Relaxed point defects in AgSbO3 (Fd-3m)

Each is one defect in a periodic cell, named by the atoms that it adds and removes. Nearby atoms may have rearranged, and its site needn't be the most stable one. Unless it was free, the lattice is the bulk crystal's, which may come from another functional.

Pd in place of one Ag atom (Ag15O48PdSb16, charge +3), loosely relaxed in r2SCAN:
80
Lattice="0 10.2852 0 -10.2852 0 0 0 0 10.2852" pbc="T T T"
Ag -7.76 2.467 0.122
Ag -2.79 7.482 0.135
O -3.381 0.877 0.198
Ag -5.035 5.397 0.167
Sb -5.162 10.151 0.223
O -1.45 3.771 0.789
O -6.572 8.903 0.827
O -0.407 1.193 0.899
O -4.112 3.418 1.015
O -7.099 6.267 1.152
O -9.204 8.519 1.151
O -9.171 4.286 1.298
O -0.87 6.371 1.306
O -5.931 1.169 1.48
O -4.133 9.304 1.718
O -6.626 3.721 1.829
O -1.473 8.927 1.77
Ag -9.884 2.285 2.421
Ag -2.809 5.397 2.408
Sb -5.137 2.646 2.537
Sb -7.839 5.084 2.545
Ag -5.191 7.476 2.487
Ag -7.719 0.021 2.584
Sb -0.11 7.713 2.561
Sb -2.615 10.223 2.63
O -3.508 1.615 3.09
O -9.091 6.409 3.268
O -1.06 0.786 3.628
O -4.402 4.101 3.649
O -6.512 5.962 3.731
O -8.618 3.753 3.808
O -9.478 8.962 3.805
O -1.371 7.008 3.872
O -6.167 1.907 4.066
O -3.229 9.351 4.233
O -8.781 1.187 4.399
O -3.952 6.677 4.393
Sb -5.195 5.281 5.048
Sb -10.187 10.264 5.111
Ag -2.685 2.473 5.198
Sb -7.669 2.63 5.16
Sb -2.55 7.796 5.238
Ag -10.188 5.304 5.303
Ag -7.901 7.568 5.291
Ag -4.938 0.259 5.368
O -6.55 4.083 5.829
O -1.098 8.941 5.946
O -3.887 4.427 6.24
O -0.725 1.297 6.318
O -5.929 6.626 6.31
O -9.015 3.313 6.443
O -8.848 9.593 6.429
O -1.824 6.436 6.461
O -6.896 1.51 6.61
O -3.691 8.537 6.676
O -1.345 3.849 6.866
O -6.263 9.188 7.004
Ag -5.016 2.49 7.408
Ag -7.94 5.342 7.491
Ag -10.118 7.516 7.502
Ag -2.654 0.135 7.566
Sb -2.673 5.1 7.626
Sb -0.078 2.575 7.677
Sb -7.598 0.088 7.75
Sb -5.154 7.753 7.753
O -4.041 6.282 8.448
O -9.068 1.252 8.584
O -3.546 3.635 8.714
O -1.515 1.778 8.815
O -6.616 7.003 8.857
O -9.643 3.824 8.998
O -6.306 0.777 9.134
O -1.533 5.743 9.079
O -8.49 9.103 9.057
O -4.384 8.885 9.226
O -9.197 6.457 9.472
Sb -2.699 2.652 10.145
Sb -0.141 5.083 10.277
Sb -7.809 7.633 10.256
Pd -9.565 10.283 10.252

Pd in place of one Ag atom (Ag15O48PdSb16, charge +1), loosely relaxed in r2SCAN:
80
Lattice="0 10.2852 0 -10.2852 0 0 0 0 10.2852" pbc="T T T"
Sb -0.007 5.141 0.002
Sb -5.144 10.274 -0.001
Sb -7.671 7.638 0.075
O -1.242 3.783 0.691
O -6.167 8.745 0.723
O -1.566 1.14 0.885
O -3.562 9.546 0.965
O -6.889 6.143 1.116
O -8.963 4.271 1.215
O -3.715 3.246 1.407
O -0.722 6.347 1.386
O -5.781 0.98 1.58
O -0.881 9.066 1.565
O -8.615 8.292 1.651
O -6.381 3.617 1.851
Sb -2.353 10.248 2.366
Sb -7.662 4.97 2.531
Sb -10.158 7.604 2.644
Sb -5.02 2.444 2.664
Ag -0.146 2.775 2.706
Ag -2.384 4.97 2.739
Ag -5.287 7.856 2.755
Ag -7.468 10.061 2.818
O -3.552 1.252 3.251
O -8.992 6.183 3.371
O -3.154 8.848 3.487
O -0.962 0.715 3.557
O -6.351 5.812 3.733
O -8.4 3.609 3.773
O -4.303 3.774 3.947
O -1.228 6.937 3.911
O -6.17 1.711 4.145
O -9.497 8.792 4.09
O -3.816 6.386 4.339
O -8.72 1.012 4.514
Ag -2.363 2.772 4.923
Ag -7.526 7.836 4.95
Ag -0.147 4.951 4.953
Ag -5.294 10.117 4.984
Sb -10.281 -0.001 5.141
Sb -5.14 5.147 5.129
Sb -2.618 7.776 5.058
Sb -7.669 2.509 5.23
O -1.541 9.255 5.786
O -6.467 3.907 5.926
O -4.124 8.57 6.125
O -0.771 1.509 6.167
O -5.982 6.526 6.294
O -9.046 3.349 6.39
O -3.935 4.472 6.514
O -1.911 6.686 6.529
O -9.32 9.58 6.731
O -7.13 1.459 6.817
O -1.295 4.093 6.902
O -6.71 9.055 7.028
Sb -0.126 2.672 7.636
Sb -5.267 7.829 7.604
Sb -2.642 5.296 7.73
Sb -7.925 0.037 7.919
Ag -5.368 2.809 7.92
Ag -7.564 4.991 7.875
Ag -0.255 7.896 7.911
Ag -2.402 10.093 7.87
O -3.938 6.626 8.421
O -1.658 1.968 8.633
O -9.399 1.215 8.72
O -4.484 9.254 8.728
O -6.596 7.021 8.844
O -9.568 3.922 8.913
O -3.43 4.084 9.111
O -1.358 5.988 9.074
O -6.714 0.734 9.321
O -8.718 9.137 9.392
O -4.124 1.512 9.557
O -9.081 6.508 9.589
Ag -2.43 7.89 10.032
Ag -7.546 2.787 10.111
Ag -5.305 4.996 10.12
Sb -2.626 2.624 10.193
Pd -0.027 10.264 10.254

Pd in place of one Ag atom (Ag15O48PdSb16, charge -1), loosely relaxed in r2SCAN:
80
Lattice="0 10.2852 0 -10.2852 0 0 0 0 10.2852" pbc="T T T"
Sb -0.026 5.13 0.034
Sb -5.156 10.259 0.03
Pd -10.146 0.14 0.162
Ag -4.897 5.389 0.176
Ag -2.716 7.566 0.158
Ag -7.987 2.299 0.269
O -6.218 8.759 0.748
O -1.523 4.062 0.751
O -3.675 9.556 1.142
O -0.726 6.604 1.155
O -1.887 1.454 1.256
O -4.065 3.378 1.253
O -6.906 6.216 1.252
O -8.819 8.39 1.276
O -5.893 1.064 1.51
O -9.216 4.389 1.51
O -1.022 9.256 1.713
O -6.682 3.6 1.954
Ag -8.008 0.23 2.277
Ag -10.056 2.282 2.281
Ag -2.773 5.362 2.375
Ag -4.921 7.512 2.373
Sb -2.494 0.077 2.513
Sb -10.204 7.787 2.523
Sb -5.191 2.524 2.65
Sb -7.757 5.091 2.651
O -3.789 1.322 3.352
O -8.963 6.488 3.361
O -1.278 7.035 3.718
O -3.25 9.003 3.705
O -1.214 0.836 3.808
O -4.391 3.874 3.842
O -6.404 5.89 3.839
O -9.45 9.064 3.823
O -6.314 1.792 4.111
O -8.485 3.964 4.11
O -3.827 6.454 4.318
O -8.94 1.337 4.446
Sb -2.528 7.763 5.049
Sb -10.253 0.036 5.116
Sb -5.121 5.16 5.124
Ag -2.746 2.386 5.336
Sb -7.687 2.593 5.293
Ag -7.899 7.541 5.336
Ag -4.969 0.211 5.363
Ag -10.073 5.32 5.364
O -1.268 9.04 5.837
O -6.379 3.897 6.012
O -1.734 6.446 6.312
O -3.858 8.553 6.299
O -0.759 1.318 6.4
O -3.784 4.438 6.379
O -5.849 6.494 6.379
O -8.989 9.528 6.414
O -6.996 1.349 6.675
O -8.928 3.289 6.675
O -1.23 3.89 6.956
O -6.42 9.042 6.955
Ag -2.761 0.205 7.52
Ag -4.929 2.42 7.506
Ag -7.865 5.356 7.506
Ag -10.081 7.524 7.524
Sb -2.503 5.203 7.669
Sb -5.093 7.783 7.665
Sb -0.072 2.523 7.801
Sb -7.773 10.214 7.806
O -3.669 6.623 8.382
O -9.251 1.041 8.613
O -1.575 1.853 8.881
O -1.136 5.928 8.888
O -8.445 8.721 8.9
O -4.367 9.159 8.873
O -3.413 4.023 8.984
O -6.271 6.873 8.981
O -6.671 0.648 9.258
O -9.636 3.62 9.256
O -4.112 1.462 9.538
O -8.827 6.179 9.541
Sb -2.72 2.683 10.261
Sb -7.604 7.565 10.265
